Relaxed structures from a DFT study of F on O's site next to interstitial H in Al2O3 (C2/m)

They can include metastable forms and reference structures, such as a clean host or a free molecule. Learned potentials proposed many of the starting structures, and made any amorphous part.

A periodic cell (Al76FHO113, charge +2), relaxed in HSE06:
191
Lattice="1.3653 11.6324 -5.4461 -10.4372 5.8162 -5.4461 3.1706 7.2702 10.8922" pbc="T T T"
Al -8.426 14.55 -9.267
Al -8.411 17.453 -9.282
O -8.018 11.634 -7.58
O -8.024 14.538 -7.568
O -8.014 17.448 -7.575
Al -5.203 13.089 -7.057
Al -5.207 16.001 -7.045
O -4.264 11.637 -6.779
O -4.265 14.547 -6.766
Al -2.435 14.511 -6.469
Al -8.321 10.179 -6.437
Al -8.323 13.085 -6.437
Al -8.33 15.994 -6.441
O -6.494 10.182 -5.811
O -0.591 11.629 -5.813
O -6.496 13.087 -5.813
O -6.506 15.991 -5.809
O -6.499 18.899 -5.809
O -8.489 8.735 -5.077
O -2.579 10.175 -5.085
O -8.486 11.633 -5.081
O -2.575 13.092 -5.091
O -8.491 14.531 -5.075
O -2.549 16.021 -5.043
Al -6.65 8.728 -4.452
Al -0.75 10.171 -4.46
Al -0.75 13.045 -4.455
Al -6.655 14.534 -4.45
Al -6.69 17.435 -4.455
Al -6.684 20.364 -4.456
Al -6.648 5.824 -4.448
Al -6.645 11.631 -4.45
O -4.807 8.718 -4.115
O 1.087 10.185 -4.124
O -4.805 11.63 -4.129
O 1.085 13.09 -4.129
O -4.806 14.535 -4.125
O -4.837 17.419 -4.129
Al -3.867 7.266 -3.832
Al -3.873 10.176 -3.845
Al -3.87 13.08 -3.843
Al -3.879 15.979 -3.828
O -6.961 4.372 -3.306
O -6.973 7.273 -3.324
O -1.06 8.72 -3.323
O -6.959 10.179 -3.314
O -1.073 11.621 -3.316
O -6.96 13.084 -3.315
O -1.058 14.546 -3.341
O -6.969 15.99 -3.315
O -6.962 18.902 -3.323
O -6.973 21.813 -3.32
O -3.396 18.937 -2.261
O -3.471 4.36 -2.116
O -3.46 7.263 -2.115
O -3.473 10.181 -2.133
O -3.457 13.088 -2.137
O -3.452 16.014 -2.125
Al -0.657 5.812 -1.609
Al -6.589 7.27 -1.626
Al -0.646 8.73 -1.63
Al -6.557 10.179 -1.609
Al -0.67 11.627 -1.61
Al -6.545 13.09 -1.613
Al -0.676 14.524 -1.626
Al -6.548 16.002 -1.618
Al -6.581 18.905 -1.616
Al -6.567 21.81 -1.617
Al -0.575 17.439 -1.434
O -5.59 17.472 -1.36
O 0.264 4.357 -1.307
O -5.634 5.827 -1.3
O 0.259 7.269 -1.3
O -5.63 8.71 -1.311
O 0.268 10.18 -1.313
O -5.617 11.631 -1.318
O 0.262 13.082 -1.33
O -5.608 14.55 -1.328
O 0.286 15.967 -1.339
O -5.611 20.346 -1.347
Al -3.8 5.806 -1
Al -3.797 8.742 -1.028
Al -3.784 11.638 -1.002
Al 2.102 13.082 -1
Al -3.777 14.524 -0.998
Al -3.806 17.38 -0.919
Al -3.827 20.448 -0.909
O -1.951 2.888 -0.406
O -1.953 8.736 -0.375
O -7.857 10.179 -0.369
O -1.963 11.626 -0.359
O -7.842 13.087 -0.37
O -1.957 14.553 -0.367
O -1.973 17.474 -0.378
O -1.941 5.814 -0.295
O -3.95 18.909 0.314
O -3.92 7.245 0.386
O -3.944 10.155 0.377
O 1.936 11.626 0.367
O -3.94 13.088 0.363
O 1.945 14.54 0.361
O -3.942 15.997 0.379
O -3.946 21.817 0.388
Al -2.076 4.236 0.868
Al -2.065 7.362 0.874
Al -2.132 10.203 1.001
Al -8.01 11.634 0.996
Al -2.119 13.085 1.001
Al -2.115 15.977 1.03
Al -2.107 18.915 1.007
O -0.306 4.375 1.344
O -6.205 8.751 1.306
O -0.303 10.16 1.34
O -6.172 11.638 1.324
O -0.287 13.083 1.319
O -6.17 14.54 1.316
O -0.274 16.007 1.303
O -6.164 17.451 1.302
O -0.266 18.895 1.3
O -6.168 20.359 1.308
Al -5.347 7.27 1.434
O -0.302 7.258 1.351
Al 0.658 2.908 1.612
Al 0.675 5.813 1.61
Al 0.665 8.721 1.616
Al -5.245 10.189 1.619
Al 0.641 11.625 1.613
Al -5.234 13.09 1.611
Al 0.65 14.538 1.607
Al -5.249 15.992 1.623
Al 0.682 17.447 1.624
Al -5.24 18.906 1.605
O -2.443 11.627 2.14
O -2.43 14.537 2.138
O -2.435 17.457 2.121
O -2.426 20.363 2.119
O -2.465 8.655 2.166
F -2.445 5.841 2.271
H -3.84 7.567 3.019
O 1.064 2.905 3.314
O 1.058 5.814 3.315
O 1.062 8.726 3.317
O -4.847 10.177 3.329
O 1.066 11.639 3.312
O -4.828 13.092 3.315
O 1.057 14.542 3.311
O -4.845 15.998 3.322
O 1.069 17.445 3.322
O 1.061 20.344 3.306
Al -2.032 11.649 3.846
Al -2.029 14.547 3.847
Al -2.032 17.454 3.836
Al -1.966 8.755 3.865
O -1.063 7.279 4.126
O -1.073 10.207 4.127
O -6.99 11.626 4.124
O -1.094 13.094 4.131
O -6.987 14.528 4.12
O -1.094 16.002 4.118
Al 0.775 4.353 4.448
Al 0.745 13.09 4.449
Al 0.746 18.892 4.448
Al 0.791 7.275 4.454
Al 0.773 10.192 4.45
Al -5.153 11.661 4.451
Al -5.15 14.543 4.456
Al 0.747 15.99 4.452
O -3.327 8.705 5.043
O 2.598 10.189 5.07
O -3.324 11.627 5.09
O 2.583 13.087 5.08
O -3.324 14.545 5.086
O 2.584 15.986 5.076
O 0.59 5.816 5.802
O 0.603 8.727 5.804
O 0.599 11.634 5.813
O -5.311 13.086 5.811
O 0.593 14.538 5.812
Al 2.432 8.723 6.436
Al 2.426 11.636 6.435
Al 2.421 14.538 6.435
Al -3.468 10.204 6.461
O -1.632 10.174 6.765
O -1.636 13.084 6.782
Al -0.691 8.718 7.046
Al -0.694 11.631 7.057
O 2.107 7.27 7.57
O 2.12 10.179 7.56
O 2.113 13.085 7.581
Al 2.508 7.263 9.278
Al 2.533 10.163 9.253

A periodic cell (Al76FHO113), relaxed in HSE06:
191
Lattice="1.3653 11.6324 -5.4461 -10.4372 5.8162 -5.4461 3.1706 7.2702 10.8922" pbc="T T T"
Al -8.397 17.443 -9.281
O -8.028 11.638 -7.57
O -8.025 14.55 -7.576
O -8.021 17.465 -7.571
Al -5.198 13.084 -7.055
Al -5.2 15.995 -7.059
O -4.263 11.631 -6.764
O -4.261 14.542 -6.768
Al -2.428 14.514 -6.467
Al -8.323 10.182 -6.432
Al -8.325 13.095 -6.442
Al -8.328 16.013 -6.442
O -6.494 10.181 -5.802
O -0.584 11.625 -5.821
O -6.498 13.087 -5.82
O -6.496 15.997 -5.819
O -6.491 18.897 -5.805
O -8.486 8.734 -5.07
O -2.577 10.178 -5.085
O -8.482 11.633 -5.08
O -2.573 13.082 -5.1
O -8.483 14.547 -5.082
O -2.552 16.021 -5.029
Al -6.645 5.814 -4.451
Al -0.745 10.17 -4.457
Al -6.645 11.634 -4.451
Al -0.726 13.034 -4.472
Al -6.651 14.541 -4.457
Al -6.655 17.458 -4.458
Al -6.652 8.724 -4.443
Al -6.642 20.348 -4.437
O 1.115 13.075 -4.152
O -4.81 14.528 -4.155
O -4.807 8.725 -4.119
O 1.096 10.177 -4.129
O -4.803 11.636 -4.131
O -4.81 17.462 -4.147
Al -3.873 7.271 -3.832
Al -3.872 10.181 -3.843
Al -3.862 13.087 -3.844
Al -3.915 15.993 -3.834
O -0.993 14.481 -3.414
O -6.962 4.36 -3.318
O -6.955 7.265 -3.316
O -1.064 8.725 -3.328
O -6.95 10.181 -3.315
O -1.057 11.618 -3.323
O -6.962 13.088 -3.325
O -6.946 15.996 -3.32
O -6.957 18.898 -3.309
O -6.951 21.811 -3.312
O -3.487 4.364 -2.115
O -3.471 7.271 -2.122
O -9.306 8.718 -2.139
O -3.482 10.187 -2.135
O -3.473 13.1 -2.135
O -3.672 15.996 -2.112
O -3.453 18.88 -2.129
H -1.611 16.086 -2.042
Al -0.721 14.701 -1.66
Al -0.654 5.825 -1.62
Al -6.576 7.267 -1.606
Al -0.637 8.762 -1.637
Al -6.547 10.177 -1.613
Al -0.654 11.701 -1.614
Al -6.584 13.076 -1.612
Al -6.549 15.993 -1.61
Al -6.577 18.912 -1.603
Al -6.555 21.811 -1.608
Al -0.697 17.287 -1.495
O 0.267 4.366 -1.313
O -5.627 5.816 -1.317
O 0.265 7.288 -1.323
O -5.626 8.715 -1.319
O 0.271 10.222 -1.327
O -5.626 11.635 -1.325
O 0.244 13.18 -1.346
O -5.658 14.518 -1.296
O -5.658 17.468 -1.286
O -5.622 20.355 -1.323
O 0.455 15.985 -1.25
Al -3.796 5.821 -0.987
Al -3.796 8.741 -1.012
Al -3.786 11.647 -0.999
Al 2.086 13.115 -0.997
Al -3.814 14.539 -0.975
Al -3.82 17.448 -0.963
Al -3.781 20.35 -0.991
O -1.951 2.9 -0.436
O -1.943 5.813 -0.352
O -1.945 8.746 -0.402
O -7.825 10.178 -0.354
O -1.957 11.641 -0.371
O -7.862 13.087 -0.358
O -1.984 14.529 -0.328
O -1.995 17.489 -0.269
O -3.918 7.269 0.378
O -3.94 10.176 0.361
O 1.95 11.638 0.365
O -3.957 13.079 0.367
O 1.991 14.528 0.386
O -3.968 15.998 0.393
O -3.968 18.919 0.374
O -3.942 21.809 0.366
Al -2.076 4.248 0.872
Al -2.062 7.377 0.88
Al -2.11 10.216 0.991
Al -8.008 11.64 1.008
Al -2.113 13.109 0.986
Al -2.142 15.996 1.027
Al -2.127 18.895 1.017
O -0.293 4.379 1.344
O -0.265 7.272 1.307
O -6.164 8.725 1.326
O -0.271 10.181 1.314
O -6.17 11.634 1.329
O -0.274 13.09 1.322
O -6.182 14.541 1.335
O -0.286 16 1.33
O -6.192 17.45 1.338
O -0.276 18.896 1.323
O -6.186 20.361 1.323
Al 0.658 2.906 1.624
Al 0.68 5.823 1.621
Al -5.237 7.273 1.612
Al 0.667 8.731 1.611
Al -5.233 10.182 1.611
Al 0.658 11.639 1.609
Al -5.24 13.091 1.616
Al 0.662 14.546 1.592
Al -5.256 15.997 1.627
Al 0.668 17.446 1.606
Al -5.256 18.905 1.616
Al -5.238 21.809 1.606
F -2.343 5.97 2.07
O -2.404 8.728 2.102
O -2.425 11.643 2.128
O -2.427 20.36 2.133
O -2.442 14.539 2.151
O -2.456 17.45 2.169
O 1.128 5.825 3.31
O 1.039 8.705 3.318
O -4.831 10.172 3.317
O 1.049 11.623 3.317
O -4.837 13.086 3.322
O 1.053 14.535 3.309
O -4.854 15.998 3.331
O 1.062 17.443 3.315
O 1.056 20.344 3.302
Al -2.03 8.67 3.823
Al -2.025 11.611 3.834
Al -2.025 14.532 3.847
Al -2.026 17.443 3.857
O -1.133 7.178 4.091
O -1.104 10.143 4.118
O -6.985 11.631 4.127
O -1.097 13.072 4.132
O -6.984 14.539 4.119
O -1.091 15.988 4.137
Al 0.739 10.164 4.448
Al 0.739 13.082 4.445
Al 0.749 15.988 4.444
Al 0.746 18.893 4.442
Al 0.839 4.357 4.455
Al 0.729 7.244 4.453
Al -5.144 11.629 4.452
Al -5.149 14.539 4.459
O -3.32 8.719 5.079
O 2.572 10.174 5.068
O -3.316 11.627 5.081
O 2.565 13.091 5.082
O -3.322 14.543 5.088
O 2.581 15.991 5.074
O 0.618 5.83 5.831
O 0.577 8.712 5.8
O 0.583 11.626 5.811
O -5.3 13.081 5.813
O 0.587 14.541 5.811
Al 2.42 8.716 6.423
Al -3.476 10.174 6.434
Al 2.413 11.63 6.426
Al 2.414 14.538 6.435
O -1.637 10.179 6.771
O -1.635 13.086 6.774
Al -0.711 8.717 7.045
Al -0.703 11.632 7.062
O 2.114 7.277 7.581
O 2.102 10.175 7.554
O 2.098 13.085 7.574
Al 2.535 10.173 9.242
Al 2.522 7.268 9.279

A periodic cell (Al76FHO113, charge -2), relaxed in HSE06:
191
Lattice="1.3653 11.6324 -5.4461 -10.4372 5.8162 -5.4461 3.1706 7.2702 10.8922" pbc="T T T"
Al -8.38 17.409 -9.284
O -8.013 11.637 -7.553
O -8.023 14.534 -7.579
O -8.027 17.453 -7.574
Al -5.2 13.082 -7.063
Al -5.19 15.991 -7.041
O -4.271 11.626 -6.767
O -4.261 14.529 -6.786
Al -8.321 10.185 -6.416
Al -8.327 13.094 -6.422
Al -2.418 14.531 -6.449
Al -8.329 15.995 -6.446
O -6.489 10.182 -5.804
O -0.584 11.607 -5.837
O -6.489 13.087 -5.816
O -6.519 15.984 -5.838
O -6.529 18.918 -5.834
O -8.471 8.718 -5.068
O -2.586 10.176 -5.085
O -8.482 11.631 -5.068
O -2.571 13.055 -5.101
O -8.471 14.548 -5.086
O -2.541 15.91 -5.112
Al -0.75 10.15 -4.45
Al -6.642 11.644 -4.452
Al -0.7 13 -4.513
Al -6.622 20.336 -4.452
Al -6.636 5.81 -4.446
Al -6.647 8.723 -4.438
Al -6.612 14.571 -4.449
Al -6.721 17.461 -4.443
O 1.152 13.028 -4.189
O -4.973 17.474 -4.208
O -4.808 8.737 -4.124
O 1.098 10.156 -4.135
O -4.8 11.665 -4.129
O -4.775 14.611 -4.149
Al -3.878 7.28 -3.831
Al -3.88 10.202 -3.836
Al -3.87 13.145 -3.85
Al -3.843 16.159 -3.789
Al -3.803 18.751 -3.8
H -2.837 17.44 -3.497
O -0.884 14.384 -3.436
O -6.954 4.361 -3.311
O -6.947 7.262 -3.306
O -1.06 8.714 -3.313
O -6.945 10.183 -3.318
O -1.039 11.594 -3.333
O -6.951 13.098 -3.333
O -6.988 15.991 -3.298
O -7.037 18.926 -3.307
O -6.951 21.807 -3.319
F -1.73 16.083 -2.301
O -3.47 4.361 -2.143
O -3.444 7.265 -2.143
O -3.487 10.185 -2.133
O -3.497 13.106 -2.131
O -3.979 15.98 -2.025
O -3.581 18.966 -2.047
Al -0.714 14.668 -1.681
Al -0.663 5.82 -1.607
Al -6.561 7.26 -1.584
Al -0.662 8.744 -1.598
Al -6.554 10.159 -1.609
Al -0.652 11.681 -1.621
Al -6.622 13.049 -1.616
Al -6.47 15.997 -1.613
Al -6.607 18.951 -1.611
Al -6.579 21.84 -1.612
O 0.284 4.366 -1.327
O -5.609 5.809 -1.327
O 0.27 7.277 -1.327
O -5.618 8.713 -1.33
O 0.275 10.206 -1.33
O -5.643 11.622 -1.326
O 0.246 13.158 -1.332
O 0.363 16.042 -1.311
O -5.672 20.397 -1.288
O -5.722 14.461 -1.22
O -5.715 17.529 -1.221
Al -3.761 5.818 -0.983
Al -3.76 8.714 -0.977
Al -3.796 11.635 -0.999
Al 2.084 13.118 -1.008
Al -3.873 14.527 -0.954
Al -3.85 17.483 -0.957
Al -3.822 20.382 -0.968
O -1.928 2.866 -0.443
O -1.945 5.767 -0.357
O -1.943 8.777 -0.374
O -7.845 10.169 -0.364
O -1.957 11.651 -0.382
O -1.992 14.533 -0.355
O -1.987 17.5 -0.351
O -7.883 13.065 -0.349
O -3.909 7.314 0.313
O -3.951 10.192 0.364
O 1.932 11.637 0.362
O -3.963 13.074 0.373
O 1.966 14.549 0.365
O -3.967 15.998 0.434
O -3.97 18.929 0.42
O -3.95 21.819 0.376
Al -2.081 4.257 0.919
Al -2.108 10.177 0.974
Al -8.017 11.625 0.997
Al -2.113 13.107 0.972
Al -2.128 16.01 0.968
Al -2.121 18.89 0.973
Al -2.117 7.192 1.161
O -0.255 4.348 1.294
O -0.234 7.297 1.296
O -6.147 8.646 1.332
O -0.262 10.185 1.323
O -6.175 11.602 1.329
O -0.273 13.097 1.321
O -0.287 15.993 1.321
O -0.281 18.911 1.333
O -6.195 20.345 1.336
O -6.181 14.527 1.366
O -6.191 17.439 1.372
Al 0.65 2.878 1.608
Al 0.644 5.82 1.623
Al 0.686 8.74 1.615
Al -5.246 10.12 1.61
Al 0.649 11.644 1.615
Al -5.249 13.061 1.616
Al 0.665 14.55 1.593
Al -5.252 15.986 1.65
Al 0.642 17.449 1.585
Al -5.258 18.894 1.639
Al -5.247 21.788 1.612
O -2.426 8.77 2.144
O -2.409 11.643 2.116
O -2.429 14.543 2.132
O -2.429 17.45 2.14
O -2.426 20.358 2.128
O 1.082 2.91 3.298
O 1.11 5.829 3.312
O 1.066 8.72 3.324
O -4.857 10.189 3.324
O 1.047 11.641 3.32
O -4.829 13.084 3.32
O 1.043 14.547 3.314
O -4.833 15.998 3.347
O 1.044 17.444 3.303
O 1.055 20.345 3.305
Al -2.065 5.816 3.634
Al -2.021 11.617 3.822
Al -2.03 14.536 3.828
Al -2.034 17.445 3.835
Al -2.027 8.703 3.85
O -1.085 10.169 4.13
O -6.989 11.647 4.128
O -1.099 13.081 4.128
O -6.97 14.542 4.106
O -1.102 15.991 4.133
O -1.086 7.264 4.168
Al 0.763 4.367 4.45
Al 0.765 10.174 4.446
Al -5.142 11.633 4.448
Al 0.735 15.998 4.446
Al 0.735 18.899 4.441
Al 0.728 7.26 4.459
Al 0.735 13.091 4.451
Al -5.139 14.537 4.462
O -3.33 8.746 5.091
O 2.596 10.182 5.07
O -3.311 11.626 5.077
O 2.545 13.113 5.092
O -3.314 14.538 5.086
O 2.564 16.006 5.079
O 0.605 5.817 5.832
O 0.597 8.732 5.817
O 0.59 11.633 5.809
O -5.285 13.069 5.81
O 0.577 14.55 5.812
Al 2.429 8.722 6.42
Al -3.473 10.17 6.441
Al 2.424 11.626 6.423
Al 2.405 14.53 6.449
O -1.635 10.182 6.766
O -1.632 13.09 6.762
Al -0.704 8.724 7.048
Al -0.699 11.635 7.053
O 2.115 7.27 7.575
O 2.11 10.173 7.555
O 2.102 13.076 7.579
Al 2.539 10.179 9.243
Al 2.523 7.281 9.27

A periodic cell (Al76FHO113, charge +2), relaxed in DD-r2SCAN (33.2% exact exchange):
191
Lattice="1.3586 11.5454 -5.41 -10.3475 5.7727 -5.41 3.1359 7.2159 10.82" pbc="T T T"
Al -8.346 14.441 -9.205
Al -8.332 17.322 -9.22
O -7.942 11.546 -7.53
O -7.947 14.429 -7.517
O -7.938 17.317 -7.524
Al -5.158 12.992 -7.01
Al -5.162 15.881 -6.998
O -4.223 11.55 -6.735
O -4.224 14.438 -6.722
Al -8.247 10.103 -6.393
Al -8.25 12.987 -6.393
Al -2.408 14.402 -6.423
Al -8.256 15.874 -6.397
O -6.435 10.105 -5.77
O -0.581 11.542 -5.771
O -6.437 12.989 -5.772
O -6.447 15.871 -5.768
O -6.44 18.757 -5.768
O -2.555 10.099 -5.052
O -2.551 12.994 -5.057
O -8.417 8.669 -5.045
O -8.413 11.545 -5.049
O -8.419 14.422 -5.043
O -2.525 15.902 -5.01
Al -6.591 5.78 -4.418
Al -6.593 8.663 -4.422
Al -0.742 10.095 -4.429
Al -6.588 11.543 -4.42
Al -0.742 12.949 -4.425
Al -6.599 14.425 -4.42
Al -6.633 17.304 -4.425
Al -6.627 20.212 -4.426
O -4.765 8.652 -4.084
O 1.08 10.109 -4.094
O -4.764 11.542 -4.099
O 1.078 12.993 -4.098
O -4.766 14.425 -4.095
O -4.797 17.287 -4.1
Al -3.829 7.212 -3.805
Al -3.835 10.099 -3.818
Al -3.832 12.981 -3.817
Al -3.842 15.858 -3.802
O -6.906 4.339 -3.283
O -6.918 7.218 -3.301
O -1.053 8.654 -3.3
O -6.904 10.102 -3.29
O -1.066 11.535 -3.292
O -6.905 12.985 -3.292
O -1.051 14.438 -3.317
O -6.916 15.869 -3.292
O -6.908 18.76 -3.301
O -6.918 21.65 -3.297
O -3.365 18.792 -2.244
O -3.437 4.328 -2.101
O -3.426 7.208 -2.098
O -3.438 10.104 -2.118
O -3.422 12.99 -2.122
O -3.416 15.895 -2.112
Al -0.654 5.768 -1.597
Al -6.537 7.216 -1.615
Al -0.644 8.664 -1.617
Al -6.505 10.102 -1.598
Al -0.667 11.539 -1.599
Al -6.493 12.992 -1.602
Al -0.671 14.414 -1.614
Al -6.497 15.882 -1.607
Al -6.529 18.764 -1.605
Al -6.515 21.646 -1.605
O -5.543 17.341 -1.353
Al -0.571 17.307 -1.43
O 0.264 4.324 -1.299
O -5.586 5.783 -1.292
O 0.259 7.214 -1.293
O -5.582 8.645 -1.302
O 0.268 10.103 -1.305
O -5.569 11.544 -1.31
O 0.262 12.983 -1.322
O -5.56 14.441 -1.321
O 0.286 15.848 -1.332
O -5.564 20.193 -1.339
Al -3.766 5.763 -0.991
Al -3.763 8.677 -1.018
Al -3.751 11.551 -0.993
Al 2.087 12.983 -0.992
Al -3.744 14.416 -0.99
Al -3.773 17.252 -0.915
Al -3.793 20.293 -0.903
O -1.934 2.867 -0.398
O -1.937 8.669 -0.367
O -7.791 10.102 -0.364
O -1.946 11.538 -0.353
O -7.776 12.99 -0.365
O -1.939 14.444 -0.362
O -1.954 17.344 -0.376
O -1.925 5.77 -0.291
O -3.919 18.768 0.311
O -3.89 7.19 0.387
O -3.913 10.078 0.374
O 1.919 11.539 0.364
O -3.909 12.989 0.359
O 1.928 14.431 0.357
O -3.911 15.877 0.374
O -3.915 21.654 0.383
Al -2.061 4.207 0.867
Al -2.051 7.303 0.873
Al -2.116 10.125 0.995
Al -7.947 11.547 0.989
Al -2.104 12.986 0.995
Al -2.099 15.858 1.022
Al -2.091 18.774 1
O -0.305 4.342 1.339
O -0.301 7.203 1.346
O -6.156 8.685 1.301
O -0.302 10.084 1.334
O -6.124 11.551 1.318
O -0.286 12.985 1.314
O -6.121 14.431 1.31
O -0.274 15.887 1.296
O -6.115 17.32 1.296
O -0.265 18.753 1.293
O -6.12 20.207 1.302
Al -5.305 7.214 1.428
Al 0.655 2.887 1.603
Al 0.672 5.77 1.601
Al 0.662 8.655 1.606
Al -5.202 10.113 1.609
Al 0.638 11.538 1.603
Al -5.19 12.992 1.601
Al 0.647 14.429 1.598
Al -5.203 15.873 1.613
Al 0.678 17.317 1.614
Al -5.194 18.764 1.595
O -2.429 11.539 2.127
O -2.416 14.428 2.124
O -2.42 17.326 2.107
O -2.412 20.21 2.105
O -2.45 8.59 2.155
F -2.428 5.798 2.25
H -3.81 7.509 2.998
O 1.057 2.882 3.293
O 1.052 5.77 3.295
O 1.055 8.661 3.296
O -4.806 10.099 3.307
O 1.06 11.552 3.29
O -4.787 12.994 3.294
O 1.05 14.433 3.29
O -4.803 15.878 3.3
O 1.062 17.315 3.3
O 1.054 20.192 3.285
Al -1.954 8.691 3.841
Al -2.021 11.563 3.821
Al -2.018 14.438 3.822
Al -2.022 17.323 3.81
O -1.058 7.224 4.095
O -1.065 10.132 4.099
O -6.936 11.538 4.095
O -1.087 12.997 4.102
O -6.932 14.419 4.092
O -1.087 15.883 4.09
Al 0.766 4.32 4.42
Al 0.782 7.221 4.426
Al 0.765 10.116 4.422
Al -5.114 11.573 4.423
Al 0.737 12.992 4.421
Al -5.111 14.434 4.428
Al 0.739 15.871 4.424
Al 0.737 18.751 4.42
O -3.302 8.64 5.012
O 2.573 10.112 5.039
O 2.559 12.989 5.05
O 2.56 15.866 5.046
O -3.3 11.54 5.059
O -3.3 14.436 5.055
O 0.579 5.772 5.762
O 0.592 8.661 5.764
O 0.589 11.547 5.774
O -5.273 12.988 5.771
O 0.582 14.429 5.773
Al 2.406 8.658 6.394
Al -3.446 10.127 6.418
Al 2.4 11.549 6.393
Al 2.396 14.429 6.393
O -1.625 10.097 6.723
O -1.629 12.985 6.74
Al -0.688 8.653 7.001
Al -0.691 11.544 7.012
O 2.079 7.216 7.521
O 2.092 10.103 7.512
O 2.086 12.987 7.532
Al 2.477 7.208 9.217
Al 2.501 10.086 9.194

A periodic cell (Al76FHO113), relaxed in DD-r2SCAN (33.2% exact exchange):
191
Lattice="1.3586 11.5454 -5.41 -10.3475 5.7727 -5.41 3.1359 7.2159 10.82" pbc="T T T"
Al -8.317 17.313 -9.219
O -7.952 11.552 -7.521
O -7.948 14.441 -7.526
O -7.945 17.335 -7.522
Al -5.152 12.987 -7.008
Al -5.154 15.876 -7.012
O -4.221 11.545 -6.721
O -4.219 14.434 -6.724
Al -8.248 10.106 -6.389
Al -8.251 12.997 -6.399
Al -2.401 14.406 -6.423
Al -8.253 15.894 -6.399
O -6.435 10.105 -5.762
O -0.574 11.538 -5.781
O -6.439 12.99 -5.779
O -6.437 15.878 -5.778
O -6.433 18.757 -5.764
O -2.552 10.102 -5.054
O -2.549 12.984 -5.069
O -8.41 14.439 -5.05
O -8.413 8.669 -5.038
O -8.41 11.546 -5.048
O -2.528 15.903 -4.994
Al -6.587 5.771 -4.422
Al -6.595 8.659 -4.414
Al -0.737 10.094 -4.428
Al -6.588 11.547 -4.422
Al -0.717 12.937 -4.443
Al -6.595 14.432 -4.428
Al -6.599 17.328 -4.429
Al -6.585 20.197 -4.409
O -4.765 8.66 -4.09
O 1.09 10.101 -4.1
O -4.761 11.549 -4.102
O 1.109 12.978 -4.123
O -4.769 14.419 -4.127
O -4.77 17.333 -4.119
Al -3.835 7.217 -3.806
Al -3.834 10.105 -3.818
Al -3.825 12.99 -3.818
Al -3.879 15.873 -3.808
O -0.986 14.371 -3.39
O -6.906 4.328 -3.295
O -6.899 7.21 -3.293
O -1.057 8.66 -3.305
O -6.894 10.105 -3.293
O -1.05 11.531 -3.301
O -6.908 12.99 -3.303
O -6.891 15.876 -3.297
O -6.903 18.758 -3.287
O -6.895 21.648 -3.289
O -3.452 4.332 -2.1
O -3.436 7.216 -2.107
O -9.225 8.654 -2.125
O -3.447 10.111 -2.121
O -3.44 13.002 -2.121
O -3.644 15.876 -2.099
O -3.417 18.738 -2.117
H -1.594 15.966 -2.032
Al -0.651 5.782 -1.609
Al -6.523 7.213 -1.596
Al -0.634 8.697 -1.626
Al -6.495 10.1 -1.602
Al -0.65 11.615 -1.604
Al -6.533 12.978 -1.602
Al -0.717 14.591 -1.649
Al -6.497 15.874 -1.598
Al -6.526 18.771 -1.593
Al -6.502 21.648 -1.597
Al -0.693 17.161 -1.493
O 0.267 4.334 -1.306
O -5.579 5.772 -1.309
O 0.264 7.234 -1.316
O -5.577 8.65 -1.311
O 0.271 10.146 -1.32
O -5.578 11.547 -1.318
O 0.245 13.082 -1.338
O -5.611 14.409 -1.288
O -5.611 17.339 -1.278
O -5.574 20.203 -1.316
O 0.451 15.867 -1.245
Al -3.762 5.778 -0.979
Al -3.762 8.676 -1.004
Al -3.753 11.56 -0.993
Al 2.072 13.017 -0.99
Al -3.782 14.43 -0.968
Al -3.787 17.317 -0.956
Al -3.747 20.197 -0.984
O -1.933 2.879 -0.429
O -1.927 8.681 -0.396
O -1.939 11.554 -0.366
O -7.796 12.989 -0.353
O -1.925 5.77 -0.346
O -7.759 10.102 -0.349
O -1.966 14.422 -0.326
O -1.976 17.357 -0.269
O -3.886 7.214 0.375
O -3.909 10.1 0.357
O 1.932 11.552 0.361
O -3.926 12.982 0.363
O 1.973 14.421 0.381
O -3.937 15.878 0.388
O -3.936 18.778 0.369
O -3.911 21.646 0.361
Al -2.061 4.219 0.87
Al -2.046 7.321 0.876
Al -2.095 10.139 0.984
Al -7.944 11.553 1.001
Al -2.098 13.011 0.979
Al -2.126 15.877 1.018
Al -2.111 18.754 1.009
O -0.292 4.347 1.338
O -0.263 7.218 1.301
O -6.115 8.66 1.319
O -0.271 10.105 1.307
O -6.121 11.547 1.322
O -0.274 12.992 1.315
O -6.134 14.433 1.329
O -0.285 15.881 1.323
O -6.144 17.32 1.332
O -0.276 18.755 1.316
O -6.137 20.208 1.316
Al 0.654 2.885 1.614
Al 0.677 5.78 1.611
Al -5.193 7.219 1.601
Al 0.664 8.667 1.601
Al -5.188 10.106 1.601
Al 0.655 11.552 1.599
Al -5.196 12.993 1.606
Al 0.658 14.437 1.581
Al -5.211 15.878 1.617
Al 0.664 17.315 1.595
Al -5.21 18.764 1.605
Al -5.193 21.646 1.595
F -2.322 5.926 2.056
O -2.39 8.662 2.089
O -2.411 11.555 2.114
O -2.428 14.431 2.137
O -2.413 20.209 2.119
O -2.441 17.32 2.154
O 1.121 5.782 3.289
O 1.033 8.641 3.296
O -4.789 10.096 3.294
O 1.043 11.536 3.295
O -4.795 12.988 3.299
O 1.047 14.427 3.286
O -4.812 15.879 3.309
O 1.055 17.312 3.292
O 1.05 20.192 3.28
Al -2.019 8.606 3.798
Al -2.014 11.525 3.809
Al -2.015 14.424 3.821
Al -2.015 17.313 3.83
O -1.125 7.126 4.061
O -1.097 10.068 4.089
O -6.929 11.544 4.098
O -1.091 12.975 4.103
O -6.929 14.43 4.09
O -1.085 15.869 4.107
Al 0.828 4.325 4.427
Al 0.721 7.191 4.424
Al 0.731 10.089 4.419
Al -5.104 11.542 4.423
Al 0.73 12.985 4.417
Al -5.109 14.43 4.43
Al 0.741 15.868 4.414
Al 0.738 18.751 4.413
O -3.296 8.654 5.047
O 2.548 10.098 5.038
O 2.557 15.871 5.043
O -3.292 11.541 5.05
O 2.541 12.994 5.051
O -3.297 14.435 5.056
O 0.607 5.786 5.79
O 0.567 8.647 5.76
O 0.572 11.54 5.771
O -5.263 12.983 5.772
O 0.576 14.433 5.771
Al 2.394 8.652 6.381
Al -3.453 10.099 6.392
Al 2.387 11.543 6.384
Al 2.388 14.429 6.392
O -1.63 10.103 6.729
O -1.627 12.989 6.732
Al -0.707 8.653 6.998
Al -0.699 11.545 7.016
O 2.086 7.222 7.531
O 2.073 10.099 7.506
O 2.07 12.987 7.525
Al 2.491 7.214 9.218
Al 2.503 10.098 9.182
